Relaxed structures from a DFT study of an interstitial O2 molecule in amorphous In-Ga-Zn oxide (In:Ga:Zn = 2:1:1)

They can include metastable forms and reference structures, such as a clean host or a free molecule. Learned potentials proposed many of the starting structures, and made any amorphous part.

A periodic cell (Ga18In36O101Zn18, charge -2), relaxed in HSE06:
173
Lattice="13.0742 0 0 0 13.0742 0 0 0 13.0742" pbc="T T T"
In 6.202 1.549 0.009
Ga 11.533 0.176 0.184
O 8.326 6.083 0.17
O 2.803 7.575 0.337
O 0.89 3.051 0.36
Zn 7.552 4.31 0.367
Zn 1.36 4.958 0.402
O 2.817 0.504 0.554
O 8.129 2.37 0.589
Ga 10.905 8.697 0.582
O 12.741 9.03 0.557
O 9.739 10.077 0.555
O 10.976 1.875 0.734
Zn 2.874 2.571 0.78
O 0.054 6.363 0.801
O 5.734 7.598 0.753
O 12.679 12.015 1.091
O 3.008 4.585 1.339
In 4.348 6.167 1.285
Zn 1.16 7.979 1.339
O 6.897 10.94 1.415
Zn 1.297 12.815 1.413
O 6.078 4.63 1.68
O 4.137 10.283 1.735
O 10.228 12.573 1.677
In 12.411 2.906 1.905
Zn 8.597 6.933 1.891
O 10.499 7.53 1.945
Zn 8.707 11.265 1.927
O 5.76 1.036 1.986
O 11.148 4.59 2.048
Ga 11.809 6.261 2.125
In 5.902 9.183 2.14
In 9.368 1.409 2.191
In 3.911 0.301 2.545
O 3.011 2.185 2.764
O 0.499 1.103 2.867
O 7.62 8.335 2.884
O 1.734 8.868 2.914
O 2.344 11.986 2.882
In 11.534 11.67 3.008
Ga 7 4.261 3.184
In 3.801 4.005 3.348
Ga 3.154 9.987 3.298
O 8.241 0.01 3.363
O 10.885 2.169 3.45
O 8.178 2.826 3.371
O 8.422 5.499 3.37
O 3.983 6.039 3.385
O 0.573 3.75 3.458
Zn 9.967 4.039 3.53
O 12.761 6.624 3.683
O 9.444 10.566 3.657
O 12.973 0.138 3.76
In 6.7 1.305 3.891
O 4.653 8.922 3.935
O 12.515 10.345 4.167
Ga 1.498 2.313 4.328
Ga 8.372 9.22 4.27
O 5.766 3.467 4.358
In 0.394 8.486 4.431
O 4.937 0.277 4.505
Ga 12.87 4.965 4.639
Ga 1.612 12.214 4.657
O 11.106 4.573 5.007
O 2.826 10.779 4.969
O 2.263 0.784 5.097
O 2.918 3.327 5.137
Ga 8.099 6.239 5.057
In 4.371 7.155 5.077
In 8.815 12.029 5.142
In 11.554 1.362 5.228
O 6.297 6.271 5.227
O 9.034 7.811 5.241
O 10.841 12.501 5.155
O 7.24 10.335 5.405
Zn 5.752 11.964 5.57
Zn 3.881 1.558 5.784
O 0.124 2.413 5.829
O 2.142 8.023 5.776
O 7.262 0.198 5.921
O 0.774 5.395 6.091
O 8.24 4.789 6.214
In 11.943 10.814 6.216
O 0.565 11.957 6.188
O 12.33 8.585 6.277
In 5.909 4.413 6.354
Zn 2.455 4.574 6.523
In 3.215 9.646 6.625
O 4.087 5.614 6.651
O 9.881 10.405 6.678
In 10.168 4.176 6.777
O 10.356 2.056 6.863
Zn 0.785 7.193 6.914
In 10.217 8.272 6.924
O 5.06 2.484 7.062
O 4.827 8.268 7.059
O 4.957 11.057 7.085
In 6.55 9.462 7.235
Zn 6.656 1.326 7.404
O 10.257 6.191 7.399
O 3.248 0.334 7.936
In 0.077 2.725 7.91
O 8.143 8.145 7.965
In 1.358 12.425 8.023
O 2.094 10.353 8.133
O 2.071 3.494 8.217
O 6.431 5.252 8.239
Zn 8.248 6.136 8.188
O 7.942 2.495 8.283
O 11.638 4.148 8.352
Zn 9.826 11.345 8.403
O 12.966 0.807 8.514
Ga 9.562 1.608 8.48
In 4.803 6.559 8.5
O 11.834 11.273 8.546
Ga 4.493 12.135 8.548
O 0.355 6.494 8.612
Ga 11.597 6.275 8.715
O 8.941 12.97 8.828
O 5.828 0.276 8.885
O 11.01 8.07 8.852
In 3.666 2.184 8.969
O 6.76 10.117 9.211
In 1.382 5.018 9.626
O 3.157 6.082 9.633
O 8.833 5.109 9.718
Ga 8.124 8.919 9.717
In 7.181 3.769 9.754
O 4.995 3.444 9.919
In 11.742 9.614 9.886
O 10.537 2.084 9.963
O 9.536 10.143 9.98
O 5.691 7.592 10.083
O 4.001 11.317 10.108
O 1.241 12.046 10.089
In 2.015 10.111 10.206
In 12.346 12.828 10.226
In 7.326 13.033 10.213
O 0.166 3.407 10.293
Ga 11.37 3.809 10.298
Zn 5.189 9.515 10.342
O 11.611 5.77 10.508
O 2.674 1.526 10.744
O 0.391 8.828 10.721
O 3.304 8.656 10.957
O 7.489 1.824 11.136
O 8.224 7.757 11.09
Ga 3.063 6.867 11.372
O 11.79 11.062 11.426
In 9.592 6.074 11.484
Zn 0.952 2.16 11.616
Ga 4.9 4.107 11.629
O 1.439 5.889 11.611
O 6.703 4.661 11.658
O 7.701 11.694 11.694
In 3.17 12.782 11.664
O 10.277 3.999 11.819
In 12.808 7.137 11.8
In 9.672 11.11 11.873
O 10.162 0.064 11.961
O 12.858 0.67 11.99
In 9.512 2.088 11.976
In 6.51 6.92 11.953
O 4.41 5.818 12.137
O 10.856 7.728 12.088
O 5.44 9.864 12.237
O 5.336 12.871 12.282
O 2.137 10.919 12.376
Zn 0.177 10.667 12.741
O 4.582 2.784 12.8
Ga 6.274 11.355 12.816
In 3.546 9.483 12.99

A periodic cell (Ga18In36O99Zn18), relaxed in r2SCAN:
171
Lattice="13.0742 0 0 0 13.0742 0 0 0 13.0742" pbc="T T T"
Ga 11.541 0.224 0.018
Zn 1.417 5.047 0.124
In 3.464 9.476 0.064
O 0.916 3.092 0.186
O 8.404 6.109 0.174
In 6.222 1.791 0.421
O 9.634 10.001 0.487
O 2.972 0.455 0.567
Zn 7.598 4.424 0.593
O 0.093 6.393 0.728
O 5.707 7.5 0.709
O 2.836 7.612 0.703
Ga 10.845 8.671 0.666
O 11.019 1.886 0.798
Zn 2.746 2.486 0.784
O 8.161 2.505 0.777
O 12.641 9.101 0.765
O 12.771 12.236 0.948
Zn 1.625 12.198 0.997
O 2.854 4.527 1.329
In 4.266 6.083 1.273
Zn 1.095 8.027 1.412
O 6.998 10.968 1.445
O 6.003 4.641 1.676
In 12.585 2.925 1.777
O 4.184 10.34 1.845
O 10.279 12.54 1.758
Zn 8.647 6.914 1.932
Zn 8.878 11.13 1.926
O 11.308 4.57 2.048
O 10.524 7.482 2.037
In 5.949 9.156 1.989
In 9.363 1.312 2.125
Ga 11.914 6.279 2.104
O 5.499 1.299 2.261
In 3.722 0.291 2.715
O 2.452 1.983 2.763
O 7.613 8.301 2.82
O 2.198 11.958 2.848
In 11.967 12.333 2.945
O 1.654 8.91 3.024
O 12.655 1.308 3.312
O 8.391 5.422 3.294
Ga 3.26 9.744 3.334
O 8.074 0.185 3.359
O 0.679 3.847 3.435
In 2.827 4.003 3.354
Zn 9.974 4.317 3.428
Ga 6.168 4.843 3.469
O 4.219 5.543 3.498
O 12.837 6.686 3.695
O 4.631 8.516 3.714
O 9.312 10.574 3.733
O 9.79 2.451 3.76
In 6.53 1.32 4.125
O 12.949 10.975 4.113
Ga 8.198 9.248 4.258
Ga 1.165 1.949 4.383
In 0.282 8.654 4.494
O 4.743 0.213 4.635
O 6.307 3.345 4.569
Ga 12.942 5.03 4.643
Ga 1.558 11.766 4.674
O 6.352 6.102 4.884
O 3.142 10.713 4.921
O 11.192 4.59 4.989
Ga 8.186 6.217 4.969
O 10.885 12.741 5.009
In 11.216 1.759 5.077
In 4.416 7.004 5.1
In 8.799 12.118 5.065
O 1.841 0.424 5.24
O 2.77 2.928 5.18
O 8.896 7.863 5.253
O 6.974 10.251 5.325
Zn 5.666 11.843 5.527
O 13.018 2.496 5.772
O 2.151 8.122 5.805
Zn 3.618 1.245 5.939
O 11.902 9.024 5.858
O 7.175 0.149 5.952
O 1.092 5.297 5.955
In 11.8 11.14 6.165
O 8.322 4.971 6.322
O 0.825 11.211 6.439
Zn 2.708 4.316 6.503
In 6.203 4.133 6.556
O 4.281 5.435 6.58
O 9.612 10.675 6.602
In 3.248 9.691 6.717
In 10.251 4.35 6.813
O 10.197 2.211 6.874
Zn 1.276 6.941 6.926
In 10.108 8.504 6.862
O 4.856 8.176 6.997
O 5.014 2.38 7.083
In 6.535 9.477 7.249
O 5.067 11.08 7.197
O 10.337 6.406 7.44
Zn 6.559 1.112 7.546
O 3.248 0.346 7.839
In 0.151 2.837 7.803
In 1.385 12.452 7.948
O 8.181 8.216 7.976
O 7.711 2.626 8.171
O 2.136 3.539 8.22
Zn 8.366 6.199 8.219
O 11.716 4.209 8.286
O 6.546 5.33 8.29
O 0.126 0.94 8.439
Ga 9.348 1.737 8.436
In 4.871 6.502 8.415
O 2.81 10.648 8.445
Zn 9.467 11.513 8.362
O 11.418 11.756 8.361
O 0.424 6.578 8.502
O 11.304 8.487 8.624
Ga 11.685 6.663 8.68
Ga 4.323 12.025 8.68
O 8.6 0.071 8.825
In 3.759 2.2 8.892
O 5.604 0.324 9.116
O 3.068 6.248 9.322
O 6.548 9.862 9.323
In 1.371 5.076 9.596
O 8.926 5.059 9.715
Ga 8.152 8.986 9.736
In 11.969 10.088 9.678
O 0.593 11.617 9.712
In 12.038 0.084 9.938
O 10.548 2.041 9.851
O 5.004 3.543 9.905
In 7.196 3.825 9.852
O 9.511 10.217 9.872
O 0.164 3.499 10.243
Ga 11.387 3.905 10.156
O 11.642 5.94 10.383
O 5.303 7.306 10.394
In 7.188 0.141 10.453
In 2.071 10.392 10.471
O 3.849 11.732 10.495
O 2.659 1.66 10.64
Zn 5.187 9.328 10.561
O 0.324 9.08 10.887
O 8.183 7.661 10.96
O 7.609 2.061 11.144
Ga 3.331 6.897 11.058
O 3.267 8.767 11.076
O 11.637 11.283 11.417
Zn 0.932 2.182 11.461
O 1.517 6.089 11.484
In 9.672 6.093 11.473
O 7.623 11.486 11.496
In 3.766 0.324 11.746
O 12.648 0.863 11.72
Ga 4.842 4.046 11.655
O 10.449 4.048 11.771
O 6.637 4.644 11.822
In 12.83 7.266 11.754
In 9.609 11.112 11.827
In 9.57 2.208 11.99
In 6.601 6.817 12.032
O 9.901 0.144 12.138
O 4.096 5.621 12.187
O 10.851 7.696 12.18
O 5.791 0.038 12.396
O 5.363 9.954 12.386
Zn 12.995 10.544 12.637
O 1.918 10.834 12.643
O 4.477 2.594 12.708
Ga 6.393 11.37 12.857
